Relaxed crystal structures

Co3Mn5O16 (Cm), relaxed in r2SCAN+U:
{"group": "Cm", "cell": {"a": 9.689, "b": 5.611, "c": 8.643, "beta": 90.84}, "sites": [["Co", "2a", 0, 0, 0], ["Co", "4b", 0.0829, 0.2509, 0.4989], ["Mn", "2a", 0.3337, 0, 0.4943], ["Mn", "2a", 0.5001, 0, 0.224], ["Mn", "2a", 0.8333, 0, 0.7216], ["Mn", "4b", 0.2505, 0.2509, 0.9951], ["O", "2a", 0.0016, 0, 0.6021], ["O", "2a", 0.1652, 0, 0.3876], ["O", "2a", 0.1658, 0, 0.8871], ["O", "2a", 0.334, 0, 0.1081], ["O", "2a", 0.4996, 0, 0.6076], ["O", "2a", 0.6467, 0, 0.3727], ["O", "2a", 0.6858, 0, 0.8638], ["O", "2a", 0.8329, 0, 0.1076], ["O", "4b", 0.0827, 0.2486, 0.1058], ["O", "4b", 0.2488, 0.2503, 0.6059], ["O", "4b", 0.409, 0.2814, 0.8679], ["O", "4b", 0.428, 0.2224, 0.3668]]}

CoO2 (Pnnm), relaxed in r2SCAN+U:
{"group": "Pnnm", "cell": {"a": 3.951, "b": 4.491, "c": 2.824}, "sites": [["Co", "2a", 0, 0, 0], ["O", "4g", 0.2411, 0.3546, 0]]}

CoMn2O3 (P42/mmc), relaxed in r2SCAN+U:
{"group": "P4_2/mmc", "cell": {"a": 5.776, "c": 5.654}, "sites": [["Co", "2e", 0, 0, 0.25], ["Mn", "4k", 0.2451, 0.5, 0.5], ["O", "4j", 0.2421, 0, 0], ["O", "2f", 0.5, 0.5, 0.25]]}

Co2Mn5O8 (P21), relaxed in r2SCAN+U:
{"group": "P2_1", "cell": {"a": 6.506, "b": 5.229, "c": 11.651, "beta": 93.81}, "sites": [["Co", "2a", 0.4595, -0.005, 0.1544], ["Co", "2a", 0.2286, -0.0084, 0.4097], ["Mn", "2a", 0.7217, 0.0026, 0.4177], ["Mn", "2a", 0.0156, 0.0099, 0.6663], ["Mn", "2a", 0.5148, -0.0039, 0.6708], ["Mn", "2a", 0.2612, 0.017, 0.9033], ["Mn", "2a", 0.7758, 0.0081, 0.931], ["O", "2a", 0.0219, 0.4724, 0.1775], ["O", "2a", 0.4778, 0.3773, 0.1643], ["O", "2a", 0.2422, 0.3717, 0.4155], ["O", "2a", 0.7555, 0.394, 0.4235], ["O", "2a", 1.032, 0.3668, 0.6517], ["O", "2a", 0.5331, 0.3913, 0.6775], ["O", "2a", 0.3075, 0.3928, 0.9289], ["O", "2a", 0.7725, 0.3677, 0.9437]]}

CoMn2O3 (Cmc21), relaxed in r2SCAN+U:
{"group": "Cmc2_1", "cell": {"a": 10.094, "b": 5.694, "c": 5.359}, "sites": [["Co", "4a", 0, 0.1679, 0.5], ["Mn", "8b", 0.1665, 0.3238, 0.0012], ["O", "8b", 0.162, 0.3338, 0.3844], ["O", "4a", 0, 0.1572, 0.8719]]}

Co7O8 (P1), relaxed in r2SCAN+U:
{"group": "P1", "cell": {"a": 5.221, "b": 6.432, "c": 11.205, "alpha": 89.97, "beta": 89.83, "gamma": 89.38}, "sites": [["Co", "1a", 0, 0, 0], ["Co", "1a", 0.0002, 0.2499, 0.2533], ["Co", "1a", 0.0023, 0.4994, 0.0012], ["Co", "1a", 0.0153, 0.2497, 0.7455], ["Co", "1a", 0.0288, 0.9885, 0.5029], ["Co", "1a", 0.4977, 0.7532, 0.917], ["Co", "1a", 0.4983, 0.9994, 0.1679], ["Co", "1a", 0.5011, 0.4996, 0.1646], ["Co", "1a", 0.5031, 0.2495, 0.9137], ["Co", "1a", 0.5095, 0.5037, 0.6661], ["Co", "1a", 0.5125, 0.255, 0.4204], ["Co", "1a", 0.5322, 0.9879, 0.6634], ["Co", "1a", 0.9955, 0.5024, 0.5049], ["Co", "1a", 0.9949, 0.7501, 0.2506], ["O", "1a", 0.0751, 0.7516, 0.4193], ["O", "1a", 0.1214, 0.2451, 0.9146], ["O", "1a", 0.1218, 0.4961, 0.1703], ["O", "1a", 0.1237, 0.0013, 0.169], ["O", "1a", 0.1269, 0.251, 0.4207], ["O", "1a", 0.1385, 0.7499, 0.9407], ["O", "1a", 0.1464, 0.4779, 0.6494], ["O", "1a", 0.1682, 0.0279, 0.648], ["O", "1a", 0.5858, 0.759, 0.7503], ["O", "1a", 0.6193, 0.2451, 0.2511], ["O", "1a", 0.6232, 0.4977, 0.9956], ["O", "1a", 0.6255, 0.0018, 0.9998], ["O", "1a", 0.6321, 0.2437, 0.7478], ["O", "1a", 0.6353, 0.7493, 0.2263], ["O", "1a", 0.6504, 0.4881, 0.5051], ["O", "1a", 0.6667, 0.0332, 0.5162]]}

Co3Mn5O9 (P21), relaxed in r2SCAN+U:
{"group": "P2_1", "cell": {"a": 6.483, "b": 5.369, "c": 11.595, "beta": 90.94}, "sites": [["Mn", "2a", 0.0214, 0.0456, 0.1806], ["Co", "2a", 0.4973, 0.03, 0.1725], ["Mn", "2a", 0.2519, 0.0154, 0.4097], ["Co", "2a", 0.741, 0.009, 0.4041], ["Mn", "2a", 1.0055, 0.9856, 0.6647], ["Mn", "2a", 0.5271, 0.9763, 0.6724], ["Co", "2a", 0.2517, 0.0548, 0.9218], ["Mn", "2a", 0.7541, 0.03, 0.9269], ["O", "2a", 0.9832, 0.4113, 0.1574], ["O", "2a", 0.5112, 0.4151, 0.1531], ["O", "2a", 0.2406, 0.3808, 0.4439], ["O", "2a", 0.7365, 0.3822, 0.4314], ["O", "2a", 0.0133, 0.365, 0.6673], ["O", "2a", 0.5011, 0.3543, 0.6644], ["O", "2a", 0.2305, 0.428, 0.8992], ["O", "2a", 0.7528, 0.4075, 0.9226], ["O", "2a", 0.248, 0.1699, 0.2651]]}

Co4Mn5O10 (Cc), relaxed in r2SCAN+U:
{"group": "Cc", "cell": {"a": 9.918, "b": 17.153, "c": 5.309, "beta": 91.76}, "sites": [["Mn", "4a", 0, 0.4335, 0.03], ["Mn", "4a", 0.8504, 0.2834, 0.0416], ["Co", "4a", 0.1572, 0.2806, 0.0253], ["Mn", "4a", 0.1602, 0.3856, 0.4855], ["Mn", "4a", 0.8305, 0.3913, 0.4937], ["Mn", "4a", 0.0007, 0.2255, 0.4935], ["Co", "4a", 0.9935, 0.1095, 0.9878], ["Co", "4a", 0.1558, 0.9457, 0.9876], ["Co", "4a", 0.8327, 0.946, 0.9838], ["O", "4a", 0.9951, 0.466, 0.3982], ["O", "4a", 0.8098, 0.2732, 0.4001], ["O", "4a", 0.1955, 0.2662, 0.4145], ["O", "4a", 0.1648, 0.3928, 0.8699], ["O", "4a", 0.8228, 0.393, 0.8781], ["O", "4a", 0.9921, 0.2199, 0.8748], ["O", "4a", 0.9932, 0.1112, 0.365], ["O", "4a", 0.1568, 0.945, 0.3656], ["O", "4a", 0.8281, 0.9444, 0.363], ["O", "4a", 1, 0.3369, 0.1988]]}

Co3Mn7O11 (P21), relaxed in r2SCAN+U:
{"group": "P2_1", "cell": {"a": 6.574, "b": 5.375, "c": 14.526, "beta": 96.65}, "sites": [["Mn", "2a", 0.9454, 0.045, 0.2421], ["Co", "2a", 0.4261, 0.0392, 0.2382], ["Mn", "2a", 0.2235, 0.0267, 0.4235], ["Co", "2a", 0.7254, 0.0222, 0.4256], ["Mn", "2a", 0.9704, 0.4888, 0.3666], ["Mn", "2a", 0.4628, 0.5007, 0.3691], ["Co", "2a", 0.6551, 0.5609, 0.161], ["Mn", "2a", 0.1653, 0.5151, 0.1713], ["Mn", "2a", 0.1365, 0.0375, 0.0351], ["Mn", "2a", 0.6436, 0.0522, 0.0408], ["O", "2a", 0.8983, 0.4074, 0.2232], ["O", "2a", 0.4516, 0.4173, 0.2305], ["O", "2a", 0.241, 0.3927, 0.452], ["O", "2a", 0.7391, 0.395, 0.4489], ["O", "2a", 0.9509, 0.8674, 0.3672], ["O", "2a", 0.4675, 0.8818, 0.3687], ["O", "2a", 0.684, 0.9316, 0.1784], ["O", "2a", 0.1611, 0.8937, 0.1653], ["O", "2a", 0.18, 0.1785, 0.3074], ["O", "2a", 0.1344, 0.4183, 0.0333], ["O", "2a", 0.6218, 0.4331, 0.0323]]}

Co3Mn7O11 (P21), relaxed in r2SCAN+U:
{"group": "P2_1", "cell": {"a": 6.652, "b": 5.363, "c": 14.536, "beta": 96.9}, "sites": [["Mn", "2a", 0.9537, 0.0351, 0.2355], ["Mn", "2a", 0.4338, 0.0374, 0.2333], ["Mn", "2a", 0.2333, 0.0282, 0.4198], ["Co", "2a", 0.7358, 0.0347, 0.4349], ["Mn", "2a", 0.9577, 0.5112, 0.3691], ["Mn", "2a", 0.4676, 0.513, 0.3695], ["Co", "2a", 0.6627, 0.5538, 0.1612], ["Mn", "2a", 0.16, 0.5167, 0.1705], ["Co", "2a", 0.1266, 0.0316, 0.0265], ["Mn", "2a", 0.6426, 0.045, 0.0359], ["O", "2a", 0.9053, 0.4126, 0.2301], ["O", "2a", 0.4503, 0.432, 0.2294], ["O", "2a", 0.2294, 0.4063, 0.4405], ["O", "2a", 0.7363, 0.4083, 0.4513], ["O", "2a", 0.9471, 0.8937, 0.3695], ["O", "2a", 0.4851, 0.8934, 0.3747], ["O", "2a", 0.6861, 0.9309, 0.174], ["O", "2a", 0.1513, 0.8923, 0.1524], ["O", "2a", 0.198, 0.1365, 0.2975], ["O", "2a", 0.1342, 0.402, 0.0341], ["O", "2a", 0.6303, 0.4299, 0.032]]}

Co3Mn7O11 (P21), relaxed in r2SCAN+U:
{"group": "P2_1", "cell": {"a": 6.683, "b": 5.378, "c": 14.201, "beta": 96.22}, "sites": [["Mn", "2a", 0.9445, 0.045, 0.2351], ["Co", "2a", 0.4187, 0.0369, 0.2313], ["Mn", "2a", 0.2179, 0.0381, 0.4205], ["Mn", "2a", 0.7197, 0.0331, 0.4191], ["Mn", "2a", 0.9833, 0.4929, 0.3681], ["Mn", "2a", 0.4744, 0.505, 0.3672], ["Co", "2a", 0.6545, 0.5614, 0.1582], ["Mn", "2a", 0.1607, 0.506, 0.1745], ["Co", "2a", 0.1286, 0.028, 0.0312], ["Mn", "2a", 0.6441, 0.0472, 0.0346], ["O", "2a", 0.8894, 0.4081, 0.2236], ["O", "2a", 0.45, 0.4148, 0.2261], ["O", "2a", 0.256, 0.3922, 0.4523], ["O", "2a", 0.7476, 0.4064, 0.4489], ["O", "2a", 0.9584, 0.8671, 0.3652], ["O", "2a", 0.4599, 0.8812, 0.3629], ["O", "2a", 0.6844, 0.9315, 0.1755], ["O", "2a", 0.1571, 0.8873, 0.1602], ["O", "2a", 0.1728, 0.1887, 0.3011], ["O", "2a", 0.1282, 0.3989, 0.0341], ["O", "2a", 0.6291, 0.4284, 0.0278]]}

Co3Mn7O11 (P1), relaxed in r2SCAN+U:
{"group": "P1", "cell": {"a": 5.423, "b": 5.368, "c": 8.044, "alpha": 80.96, "beta": 92.66, "gamma": 99.27}, "sites": [["Mn", "1a", 0.4545, 0.727, 0.091], ["Mn", "1a", 0.5839, 0.2365, 0.9061], ["Co", "1a", 0.9374, 0.4774, 0.1728], ["Co", "1a", 0.1137, 0.4843, 0.82], ["Co", "1a", 0.3621, 0.1661, 0.2609], ["Mn", "1a", 0.6917, 0.8014, 0.7346], ["Mn", "1a", 0.8458, 0.9082, 0.3458], ["Mn", "1a", 0.2053, 0.0562, 0.6417], ["Mn", "1a", 0.2989, 0.6187, 0.4576], ["Mn", "1a", 0.7502, 0.345, 0.5331], ["O", "1a", 0.2667, 0.4101, 0.0493], ["O", "1a", 0.7917, 0.5453, 0.9445], ["O", "1a", 0.645, 0.0589, 0.1301], ["O", "1a", 0.393, 0.9044, 0.8656], ["O", "1a", 0.1546, 0.8031, 0.2354], ["O", "1a", 0.8966, 0.1655, 0.755], ["O", "1a", 0.6089, 0.5411, 0.2996], ["O", "1a", 0.4383, 0.4186, 0.6925], ["O", "1a", 0.0683, 0.2621, 0.3917], ["O", "1a", 0.9876, 0.7003, 0.5949], ["O", "1a", 0.5237, -0.0163, 0.4916]]}

Co3Mn7O11 (Pm), relaxed in r2SCAN+U:
{"group": "Pm", "cell": {"a": 12.96, "b": 3.12, "c": 12.606, "beta": 117.97}, "sites": [["Co", "1b", 0.068, 0.5, 0.091], ["Co", "1a", 0.0746, 0, 0.4184], ["Co", "1b", 0.3969, 0.5, 0.0273], ["Co", "1b", 0.7864, 0.5, 0.8712], ["Co", "1b", 0.951, 0.5, 0.7787], ["Co", "1b", 0.8513, 0.5, 0.3096], ["Mn", "1a", 0.1692, 0, 0.9078], ["Mn", "1a", 0.3504, 0, 0.8071], ["Mn", "1a", 0.5417, 0, 0.7214], ["Mn", "1a", 0.7264, 0, 0.638], ["Mn", "1a", 0.9011, 0, 0.5358], ["Mn", "1a", 0.2518, 0, 0.3407], ["Mn", "1a", 0.4034, 0, 0.2316], ["Mn", "1a", 0.6221, 0, 0.1707], ["Mn", "1a", 0.8298, 0, 0.095], ["Mn", "1b", 0.5913, 0.5, 0.9487], ["Mn", "1b", 0.1236, 0.5, 0.6655], ["Mn", "1b", 0.3021, 0.5, 0.5752], ["Mn", "1b", 0.4893, 0.5, 0.4892], ["Mn", "1b", 0.6634, 0.5, 0.3972], ["O", "1b", 0.0904, 0.5, 0.9429], ["O", "1b", 0.257, 0.5, 0.8461], ["O", "1b", 0.4532, 0.5, 0.7632], ["O", "1b", 0.6375, 0.5, 0.683], ["O", "1b", 0.8135, 0.5, 0.5949], ["O", "1b", -0.0124, 0.5, 0.4873], ["O", "1b", 0.171, 0.5, 0.3938], ["O", "1b", 0.3545, 0.5, 0.3156], ["O", "1b", 0.5236, 0.5, 0.2165], ["O", "1b", 0.7187, 0.5, 0.1292], ["O", "1b", 0.902, 0.5, 0.0494], ["O", "1a", 0.1507, 0, 0.1818], ["O", "1a", 0.3081, 0, 0.0486], ["O", "1a", 0.4914, 0, -0.013], ["O", "1a", 0.6999, 0, 0.9212], ["O", "1a", 0.8462, 0, 0.799], ["O", "1a", 0.0428, 0, 0.7362], ["O", "1a", 0.2123, 0, 0.6181], ["O", "1a", 0.3915, 0, 0.5243], ["O", "1a", 0.601, 0, 0.4754], ["O", "1a", 0.7571, 0, 0.3574], ["O", "1a", 0.921, 0, 0.2623]]}
